Relaxed surfaces of WIn34N36 (P3)

Miller indices refer to the conventional cell with roughly a = 6.1 Å, c = 34.2 Å. A slab's termination, or an adsorbate's site, needn't be the most stable one. Unless it was free, the lattice is the bulk crystal's, which may come from another functional.

A (10-10) slab (68 In, 72 N and 2 W atoms), relaxed in r2SCAN with the first 48 atoms held:
142
Lattice="6.1479 0 0 0 34.1747 0 0 0 23.685" pbc="T T F"
N 4.736 33.469 9.555
N 1.898 33.469 10.397
In 0 0.082 10.932
N 0 2.193 10.932
N 2.052 4.97 10.907
In 0 5.648 10.932
N 0 7.823 10.932
In 2.048 8.512 10.939
N 2.049 10.686 10.935
In 0 11.372 10.932
N 0 13.545 10.932
In 2.049 14.229 10.93
N 2.049 16.403 10.931
In 0 17.087 10.932
N 0 19.261 10.932
In 2.049 19.946 10.93
N 2.049 22.12 10.929
In 0 22.803 10.932
N 0 24.978 10.932
In 2.049 25.662 10.939
N 2.049 27.836 10.947
In 0 28.522 10.932
N 0 30.694 10.932
In 2.052 31.376 10.907
In 2.07 2.797 10.991
N 3.074 2.173 12.706
In 5.062 2.797 12.694
N 5.143 4.97 12.721
In 3.074 5.621 12.706
N 3.074 7.804 12.706
In 5.117 8.512 12.701
N 5.121 10.686 12.704
In 3.074 11.376 12.706
N 3.074 13.548 12.706
In 5.124 14.229 12.707
N 5.123 16.403 12.706
In 3.074 17.088 12.706
N 3.074 19.262 12.706
In 5.124 19.946 12.707
N 5.125 22.12 12.707
In 3.074 22.797 12.706
N 3.074 24.968 12.706
In 5.117 25.662 12.702
N 5.11 27.836 12.698
In 3.074 28.553 12.706
N 3.074 30.766 12.706
In 5.143 31.376 12.721
N 5.662 33.469 12.843
N 6.06 3.107 7.201
N 2.244 5.034 7.328
N 6.119 7.504 7.391
N 2.042 10.525 7.367
N 6.126 13.487 7.367
N 2.076 16.364 7.367
N 6.122 19.235 7.363
N 2.079 22.103 7.361
N 6.111 24.956 7.355
N 2.078 27.825 7.355
N 0.005 30.774 7.409
In 1.974 2.97 7.49
In 0.105 5.38 7.462
In 1.804 8.462 7.541
N 2.627 33.549 7.507
In 0.194 11.441 7.576
In 1.871 14.319 7.586
In 0.179 17.189 7.576
In 1.872 20.058 7.571
In 0.176 22.914 7.57
In 1.855 25.785 7.566
In 0.224 28.718 7.601
In 1.853 31.654 7.605
W 3.072 0.009 9.128
N 3.061 1.973 9.119
In 5.135 2.841 9.079
In 3.084 5.7 9.127
In 5.132 8.408 9.065
N 5.133 10.603 9.14
In 3.088 11.271 9.085
N 3.074 13.467 9.145
In 5.101 14.188 9.107
N 5.117 16.365 9.147
In 3.088 17.068 9.111
N 3.079 19.239 9.145
In 5.111 19.931 9.113
N 5.116 22.102 9.147
In 3.085 22.801 9.111
N 3.076 24.976 9.144
In 5.113 25.663 9.104
N 5.137 27.839 9.131
In 3.092 28.507 9.104
N 3.056 30.651 9.13
In 5.068 31.4 9.125
N 3.071 7.849 9.165
N 5.058 4.971 9.282
In 2.077 2.84 14.431
N 0.021 1.881 14.519
N 2.024 4.973 14.535
In 0.01 5.705 14.5
N 0.008 7.847 14.514
In 2.053 8.519 14.51
N 2.047 10.679 14.506
In 0.01 11.374 14.513
N 0.007 13.539 14.5
In 2.041 14.235 14.519
N 2.044 16.403 14.5
In 0.008 17.086 14.522
N 0.005 19.258 14.501
In 2.041 19.939 14.522
N 2.04 22.114 14.5
In 0.004 22.797 14.521
N 0.007 24.98 14.499
In 2.052 25.635 14.516
N 2.049 27.823 14.494
In 6.14 28.422 14.522
N 0.005 30.589 14.495
In 2.024 31.278 14.53
W 0.02 34.134 14.476
N 1.667 33.387 14.853
N 5.016 33.438 15.786
In 3.154 0.209 15.868
In 4.932 31.314 16.035
In 4.945 2.97 16.068
In 3.253 5.804 16.075
In 4.956 8.68 16.08
In 3.246 11.522 16.07
In 4.951 14.365 16.07
In 3.251 17.221 16.072
In 4.95 20.078 16.073
In 3.236 22.921 16.08
In 4.959 25.747 16.1
In 3.22 28.561 16.114
N 3.033 2.189 16.284
N 5.177 4.976 16.276
N 3.062 7.834 16.286
N 5.155 10.717 16.292
N 3.042 13.562 16.287
N 5.155 16.409 16.287
N 3.046 19.268 16.287
N 5.149 22.129 16.288
N 3.037 24.976 16.297
N 5.149 27.81 16.317
N 3.011 30.64 16.331

A (10-10) slab (68 In, 72 N and 2 W atoms), relaxed in r2SCAN with the first 69 atoms held:
142
Lattice="6.1479 0 0 0 34.1747 0 0 0 25.2672" pbc="T T F"
In 0 0.082 10.783
N 0 2.193 10.783
In 2.07 2.797 10.842
N 2.052 4.97 10.758
In 0 5.648 10.783
N 0 7.823 10.783
In 2.048 8.512 10.791
N 2.049 10.686 10.786
In 0 11.372 10.783
N 0 13.545 10.783
In 2.049 14.229 10.782
N 2.049 16.403 10.783
In 0 17.087 10.783
N 0 19.261 10.783
In 2.049 19.946 10.782
N 2.049 22.12 10.781
In 0 22.803 10.783
N 0 24.978 10.783
In 2.049 25.662 10.791
N 2.049 27.836 10.798
In 0 28.522 10.783
N 0 30.694 10.783
In 2.052 31.376 10.758
In 5.062 2.797 12.546
N 5.11 27.836 12.55
N 3.074 2.173 12.558
N 5.143 4.97 12.573
In 3.074 5.621 12.558
N 3.074 7.804 12.558
In 5.117 8.512 12.553
N 5.121 10.686 12.556
In 3.074 11.376 12.558
N 3.074 13.548 12.558
In 5.124 14.229 12.559
N 5.123 16.403 12.558
In 3.074 17.088 12.558
N 3.074 19.262 12.558
In 5.124 19.946 12.558
N 5.125 22.12 12.559
In 3.074 22.797 12.558
N 3.074 24.968 12.558
In 5.117 25.662 12.554
In 3.074 28.553 12.558
N 3.074 30.766 12.558
In 5.143 31.376 12.573
N 5.662 33.469 12.694
N 0 1.935 14.333
In 2.09 2.797 14.285
N 2.027 4.97 14.343
In 0 5.691 14.333
N 0 7.854 14.333
In 2.057 8.512 14.33
N 2.052 10.686 14.332
In 0 11.364 14.333
N 0 13.54 14.333
In 2.048 14.229 14.333
N 2.049 16.403 14.333
In 0 17.087 14.333
N 0 19.26 14.333
In 2.048 19.946 14.333
N 2.047 22.12 14.334
In 0 22.81 14.333
N 0 24.989 14.333
In 2.056 25.662 14.329
N 2.063 27.836 14.325
In 0 28.482 14.333
N 0 30.627 14.333
In 2.026 31.376 14.342
W 0 34.17 14.333
N 2.479 33.746 7.512
N 5.14 5.006 8.979
N 3.043 7.868 9.001
N 5.159 10.705 9.003
N 3.041 13.551 9.007
N 5.156 16.41 9.008
N 3.042 19.27 9.008
N 5.152 22.133 9.008
N 3.044 24.996 9.011
N 5.183 27.824 9
N 3.047 30.613 9.02
W 3.107 0.074 9.077
N 3.129 1.991 9.134
In 4.962 2.982 9.201
In 3.235 5.832 9.199
In 4.957 8.665 9.206
In 3.249 11.508 9.208
In 4.945 14.367 9.207
In 3.252 17.227 9.208
In 4.945 20.089 9.208
In 3.247 22.949 9.206
In 4.965 25.781 9.195
In 3.256 28.579 9.197
In 4.934 31.434 9.181
N 4.859 33.506 9.281
N 1.921 33.48 10.33
N 1.666 33.489 14.746
N 4.978 33.536 15.623
N 5.059 4.941 15.964
In 3.084 5.698 16.1
N 3.077 7.84 16.097
N 5.128 10.618 16.133
N 3.072 13.469 16.125
N 5.118 16.36 16.119
N 3.081 19.239 16.119
In 5.11 19.943 16.149
N 5.12 22.109 16.122
N 3.082 24.988 16.131
In 3.115 28.559 16.145
N 3.086 30.72 16.106
In 5.111 31.413 16.086
N 3.069 2.097 16.183
In 5.121 2.799 16.191
In 5.126 8.441 16.185
In 3.081 11.281 16.18
In 5.101 14.187 16.155
In 3.091 17.073 16.15
In 3.09 22.816 16.151
In 5.115 25.694 16.17
N 5.157 27.872 16.171
In 3.023 34.15 16.306
In 0.28 28.83 17.645
In 1.916 31.878 17.575
In 1.811 8.443 17.718
In 0.2 11.446 17.694
In 1.868 14.331 17.678
In 0.18 17.198 17.682
In 1.87 20.068 17.685
In 0.191 22.938 17.684
In 1.851 25.839 17.682
In 2.026 3.072 17.762
In 0.076 5.405 17.778
N 0.1 30.894 17.805
N 2.225 5.144 17.947
N 6.104 7.513 17.853
N 2.038 10.505 17.895
N 6.128 13.487 17.9
N 2.077 16.372 17.898
N 6.121 19.24 17.899
N 2.084 22.107 17.9
N 6.125 24.974 17.908
N 2.101 27.872 17.897
N 6.105 3.162 18.044

A (0001) slab (34 In, 36 N and 1 W atoms), relaxed in r2SCAN with the first 54 atoms held:
71
Lattice="6.1479 0 0 -3.0739 5.3242 0 0 0 48.6772" pbc="T T F"
N 3.074 1.775 13.001
N 0 3.549 13.02
N 0 0 13.052
In 2.057 0.003 13.709
In 5.117 1.78 13.709
In 2.048 3.542 13.709
N 2.052 0.001 15.883
N 5.121 1.777 15.883
N 2.049 3.546 15.883
In 0 0 16.562
In 3.074 1.775 16.573
In 0 3.549 16.569
N 0 0 18.737
N 3.074 1.775 18.745
N 0 3.549 18.742
In 2.048 0 19.426
In -1.024 1.774 19.426
In 2.049 3.551 19.426
N 2.049 0 21.6
N -1.025 1.775 21.6
N 2.049 3.55 21.6
In 0 0 22.284
In 3.074 1.775 22.285
In 0 3.549 22.284
N 0 0 24.458
N 3.074 1.775 24.46
N 0 3.549 24.459
In 2.048 0 25.143
In -1.024 1.774 25.143
In 2.049 3.551 25.143
N -1.023 1.774 27.317
N 2.049 3.552 27.317
N -1.027 5.323 27.317
In 0 0 28.008
In 3.074 1.775 27.994
In 0 3.549 28.001
N 0 0 30.186
N 3.074 1.775 30.165
N 0 3.549 30.175
In 2.056 0.003 30.859
In 5.117 1.779 30.859
In 2.049 3.542 30.859
N 2.063 0.007 33.033
N 5.11 1.783 33.033
N 2.049 3.534 33.033
In 0 0 33.68
In 0 3.549 33.719
In 3.074 1.775 33.75
N 0 0 35.824
N 0 3.549 35.891
N 3.074 1.775 35.964
In -1.005 1.76 36.574
In 2.052 3.574 36.574
In -1.048 5.314 36.574
N 3.074 1.775 7.304
N 0 3.549 7.292
In -1.115 1.936 7.986
In 1.955 3.391 7.986
In -0.84 5.322 7.986
N -1.014 1.762 10.159
N 2.055 3.565 10.159
N -1.041 5.322 10.159
In 3.074 1.775 10.84
In 0 0 10.875
In 0 3.549 10.854
N -0.617 1.68 38.691
N 1.927 3.95 38.691
N -1.311 5.018 38.691
In 0 3.549 39.298
W 0 0 39.357
N 0 0 41.097

A (01-11) slab (68 In, 72 N and 2 W atoms), relaxed in r2SCAN with the first 65 atoms held:
142
Lattice="6.1479 0 0 -3.0739 34.5869 0 0 0 27.7359" pbc="T T F"
In 0 6.101 11.522
In 3.074 17.703 11.511
In 0 29.274 11.504
N 2.069 5.459 11.637
N -1.025 17.027 11.616
N 2.049 28.599 11.625
In 1.988 3.308 11.945
In -1.026 14.879 11.951
N 0 25.773 12.05
In 2.049 26.45 11.952
N 0 2.693 12.053
N 3.074 14.198 12.057
In 3.074 12.049 12.392
In 0 23.624 12.384
N 5.126 11.378 12.495
N 2.049 22.949 12.487
N -0.486 34.457 12.631
In 5.131 9.23 12.828
In 2.049 20.8 12.823
In -1.005 32.371 12.833
N 3.074 8.58 12.932
N 0 20.125 12.93
N 3.074 31.766 12.912
In 3.074 6.443 13.265
In 0 17.976 13.264
In 3.074 29.579 13.253
N 5.101 5.732 13.386
N 2.049 17.3 13.37
N -1.038 28.869 13.355
In 5.164 3.576 13.664
In 2.049 15.152 13.703
In -1.031 26.721 13.694
N 3.074 2.732 13.843
N 0 14.476 13.81
N 3.074 26.036 13.805
W 3.074 0.815 14.142
In 0 12.329 14.144
In 3.074 23.891 14.139
N -1.023 23.222 14.244
N 2.049 11.652 14.253
N 4.736 0.184 14.643
In 2.048 9.505 14.592
In -1.024 21.074 14.578
In 2.026 32.643 14.581
N 0 8.823 14.69
N 3.074 20.399 14.683
N 0 31.901 14.687
In 0 6.673 15.025
In 3.074 18.25 15.018
In 0 29.782 15.017
N 2.052 6 15.105
N -1.025 17.573 15.123
N 2.063 29.142 15.11
In 2.056 26.994 15.448
N 1.898 0.313 15.475
In 2.07 3.866 15.523
In -1.024 15.426 15.459
N 0 3.26 15.557
N 3.074 14.752 15.563
N 0 26.33 15.555
In 0 1.174 15.882
In 3.074 12.606 15.897
In 0 24.178 15.89
N -1.027 11.924 16.001
N 2.047 23.495 15.998
N 2.583 33.614 7.22
N -0.046 30.879 7.683
In 1.786 31.807 7.702
N 2.077 27.988 8.075
In 0.214 28.896 8.183
N -0.048 25.179 8.521
N -0.057 1.699 8.61
In 1.853 26.014 8.602
W 3.012 34.483 8.795
N 2.081 22.379 8.96
In 0.171 23.197 9.046
In -1.125 31.771 9.282
N -0.033 19.566 9.395
N 2.994 31.058 9.396
N -1.452 33.841 9.369
In 1.875 20.39 9.482
In 3.082 28.953 9.693
N -1.019 28.296 9.845
N 2.085 16.761 9.859
In 0.174 17.579 9.926
In -1.04 26.153 10.141
N 1.785 34.025 10.174
In 5.16 2.526 10.256
N -0.029 13.933 10.305
N 3.071 25.478 10.294
N 3.116 2.42 10.437
In 1.874 14.772 10.373
In 2.941 0.361 10.495
In 3.085 23.331 10.588
N -1.032 22.652 10.736
N 2.054 11.041 10.787
In 0.187 11.941 10.811
In -1.035 20.506 11.031
In 2.005 32.092 11.027
N -0.077 8.171 11.205
N 3.078 19.84 11.17
N -0.043 31.395 11.2
In 1.817 9.034 11.254
In -1.218 32.858 16.074
In 5.092 9.79 16.282
N 3.065 9.062 16.435
In 2.036 21.35 16.372
N 0.008 20.65 16.456
N 2.998 32.268 16.485
In 3.218 30.173 16.574
In 3.068 6.928 16.789
In 0.02 18.501 16.822
N 5.142 6.306 16.932
N 2.047 17.787 16.903
N -1.004 29.446 16.887
In -1.197 27.375 16.992
In 5.086 4.172 17.332
In 2.034 15.626 17.29
N 3.041 26.617 17.315
N 3.091 3.541 17.365
N -0.01 14.951 17.351
In 3.249 24.556 17.422
N 2.047 12.223 17.747
In -0.014 12.795 17.744
N -0.998 23.778 17.746
In -1.204 21.722 17.864
N 0.03 9.423 18.056
In 2.031 10.1 18.058
N 3.051 20.932 18.207
In 3.255 18.876 18.303
In 1.592 4.347 18.604
In -0.005 7.34 18.583
N 2.006 6.49 18.72
N -1.005 18.078 18.652
In -1.224 16.025 18.758
N 3.072 15.159 19.113
In 3.297 13.095 19.252
N -1.006 12.19 19.552
In 5.007 10.094 19.788
N 2.871 9.773 19.962
In 3.102 7.694 20.087
N 5.158 7.931 20.393

A (10-11) slab (68 In, 72 N and 2 W atoms), relaxed in r2SCAN with the first 65 atoms held:
142
Lattice="6.1479 0 0 3.0739 34.5869 0 0 0 27.1283" pbc="T T F"
N 6.148 7.164 11.303
N 3.074 18.759 11.314
N 6.148 30.261 11.31
In 2.043 7.865 11.408
In 5.123 19.435 11.418
In 8.174 31.001 11.435
N 2.047 10.012 11.745
N 5.123 21.583 11.751
In 6.148 10.694 11.853
In 3.074 22.258 11.859
W 6.148 33.763 11.855
N 7.81 33.009 12.141
N 3.074 1.093 12.154
In 5.164 1.951 12.24
N 6.148 12.84 12.188
N 3.074 24.407 12.194
In 2.05 13.513 12.293
In 5.123 25.081 12.306
N 5.101 4.089 12.631
N 2.049 15.661 12.627
N 5.123 27.229 12.649
In 3.074 4.803 12.732
In 6.148 16.337 12.733
In 3.074 27.908 12.739
N 4.972 32.879 12.972
N 3.074 6.941 13.065
N 6.148 18.486 13.067
N 3.074 30.055 13.073
In 5.131 7.592 13.163
In 2.05 19.161 13.173
In 5.126 30.733 13.154
N 5.126 9.739 13.499
N 2.051 21.31 13.508
In 3.074 10.409 13.605
In 6.148 21.979 13.611
In 3.074 33.575 13.622
N 6.148 1.074 13.947
N 3.074 12.559 13.94
N 6.148 24.124 13.946
In 5.122 13.24 14.047
In 8.191 24.81 14.048
In 2.07 1.662 14.098
N 2.052 3.822 14.35
N 5.123 15.388 14.381
N 8.184 26.959 14.379
In 6.148 4.488 14.479
In 3.074 16.064 14.486
In 6.148 27.667 14.498
N 6.148 6.637 14.814
N 3.074 18.211 14.821
N 6.148 29.853 14.838
In 2.048 7.317 14.927
In 5.122 18.888 14.927
In 8.217 30.454 14.947
N 2.049 9.465 15.257
N 5.121 21.036 15.262
In 6.148 10.143 15.36
In 3.074 21.719 15.367
N 8.736 32.503 15.389
N 3.074 0.781 15.697
N 6.148 12.291 15.694
N 3.074 23.871 15.702
In 5.062 1.4 15.782
In 2.049 12.967 15.799
In 5.13 24.537 15.803
N 2.069 6.031 7.349
In 6.16 5.787 7.64
N 5.959 7.873 7.768
In 1.946 8.188 7.938
N 2.069 10.279 8.201
In 6.374 11.192 8.501
N 6.151 13.253 8.643
N 5.069 4.598 8.998
In 1.852 14.127 8.998
In 4.648 2.445 9.13
N 2.068 16.178 9.106
In 3.056 5.409 9.16
In 6.326 16.974 9.451
N 3.128 7.505 9.649
N 6.12 19.025 9.566
N 3.071 30.749 9.621
In 5.126 8.189 9.682
In 1.869 19.819 9.887
N 5.123 10.311 9.999
In 3.063 10.89 10.01
N 2.074 21.871 10.002
In 4.892 31.535 9.989
N 5.748 33.397 10.13
In 6.314 22.642 10.319
N 6.173 1.816 10.388
In 2.064 2.171 10.404
N 3.065 13.043 10.398
N 6.106 24.696 10.438
In 5.108 13.723 10.463
N 2.087 4.368 10.818
N 5.117 15.881 10.849
In 8.03 25.428 10.75
In 6.15 4.984 10.948
In 3.093 16.608 10.936
N 8.229 27.478 10.889
In 6.304 28.19 11.155
In 3.299 4.351 16.03
N 5.176 3.49 16.09
N 2.044 15.104 16.142
N 5.157 26.677 16.12
In 3.105 27.327 16.197
In 6.159 15.778 16.28
N 3.051 6.338 16.547
In 4.941 7.205 16.496
N 6.153 17.924 16.583
N 3.125 29.45 16.569
In 2.035 18.611 16.72
In 5.141 30.224 16.734
In 3.25 10.037 16.939
N 5.151 9.194 17.004
N 2.039 20.761 17.027
W 3.143 32.909 17.104
N 0.034 0.159 17.201
In 6.155 21.452 17.175
In 4.948 12.85 17.382
N 4.874 32.271 17.376
In 2.079 0.793 17.497
N 3.039 12.025 17.452
N 6.127 23.608 17.501
In 8.17 24.279 17.618
In 3.25 15.668 17.824
N 5.154 14.835 17.914
N 8.226 26.428 17.888
In 6.199 27.151 18.016
N 3.04 17.655 18.347
In 4.942 18.492 18.26
N 6.174 29.237 18.274
In 8.149 29.879 18.37
N 8.16 32.015 18.369
In 3.261 21.327 18.704
In 6.401 33.007 18.746
N 5.152 20.475 18.788
In 4.864 24.246 19.14
N 3.023 23.304 19.23
N 2.723 0.263 19.394
In 3.316 27.312 19.454
N 5.087 26.245 19.596
